Relaxed structures: P-3m1 La2O3(0001) on R-3m RbErS2(0001)

2 cells of La2O3(0001) on 2 of RbErS2(0001), with [11-20] along [11-20]; the film is strained by +1.9% and +1.9% in the plane and −2.4% along its normal. The learned potential PET-MAD placed the film on the substrate, for up to three pairs of terminations. DFT then relaxed up to 6 Å on each side of the interface, with the rest of the substrate held and the rest of the film rigid, and the same atoms of each slab alone.

The interface (6 Er, 12 La, 18 O, 6 Rb and 12 S atoms), relaxed in r2SCAN+rVV10:
54
Lattice="-1.9996 3.4635 0 -5.9989 -3.4635 0 0 0 56" pbc="T T F"
Rb -4.022 -0.013 7.439
S -6 -1.152 9.523
S -2.006 -1.156 9.503
Er -4.021 -2.319 11.016
Er -1.99 1.16 10.982
S -3.99 0.008 12.502
S -0.015 -0.006 12.501
Rb -5.999 -1.154 14.82
Rb -2 -1.154 14.82
S -3.999 -2.309 17.163
S -2 1.155 17.163
Er -3.999 0 18.624
Er 0 0 18.624
S -5.999 -1.154 20.085
S -2 -1.154 20.085
Rb -3.999 -2.309 22.428
Rb -2 1.155 22.428
S -5.992 -3.457 24.778
S -4.006 -0.002 24.786
Er -1.981 -1.141 26.235
Er -6.019 -1.164 26.252
S -4.004 -2.309 27.697
S -1.994 1.16 27.71
Rb -4.003 0.003 29.72
O -4.039 -2.274 32.354
O -2.146 1.125 32.701
La -6.072 -1.131 32.977
La -2.141 -1.181 33.164
O -5.952 -3.387 34.546
O -4.266 -0.093 34.479
La -2.04 1.191 35.944
La -4.126 -2.325 35.956
O -2.064 -1.133 36.495
O -6.112 -1.163 36.643
O -4.088 -2.302 38.371
O -2.089 1.161 38.371
La -6.089 -1.149 38.996
La -2.09 -1.149 38.996
O -4.087 0.006 40.447
O -0.087 0.006 40.447
La -4.091 -2.303 41.894
La -2.091 1.16 41.894
O -6.09 -1.15 42.523
O -2.091 -1.15 42.523
O -4.091 -2.303 44.285
O -2.092 1.16 44.285
La -6.087 -1.147 44.928
La -2.088 -1.147 44.928
O -4.097 0.007 46.374
O -0.097 0.007 46.374
La -4.092 -2.301 47.873
La -2.092 1.162 47.873
O -6.093 -1.149 48.456
O -2.094 -1.149 48.456

The strained slab of P-3m1 La2O3(0001) alone (12 La and 18 O atoms), relaxed in r2SCAN+rVV10:
30
Lattice="-1.9996 3.4635 0 -5.9989 -3.4635 0 0 0 30.24" pbc="T T F"
O -4.09 -2.302 7.216
O -2.104 1.152 7.286
La -2.112 -1.159 7.813
La -6.082 -1.143 7.801
O -4.132 -0.019 9.251
O -0.055 0.023 9.286
La -4.095 -2.308 10.705
La -2.074 1.17 10.699
O -6.09 -1.15 11.343
O -2.081 -1.144 11.312
O -4.084 -2.3 13.116
O -2.085 1.163 13.116
La -6.085 -1.147 13.742
La -2.086 -1.147 13.742
O -4.082 0.008 15.192
O -0.083 0.008 15.192
La -4.086 -2.302 16.64
La -2.087 1.162 16.64
O -6.086 -1.148 17.269
O -2.087 -1.148 17.269
O -4.087 -2.302 19.031
O -2.088 1.162 19.031
La -6.083 -1.146 19.674
La -2.084 -1.146 19.674
O -4.092 0.009 21.119
O -0.093 0.009 21.119
La -4.087 -2.3 22.618
La -2.088 1.164 22.618
O -6.089 -1.147 23.201
O -2.09 -1.147 23.201
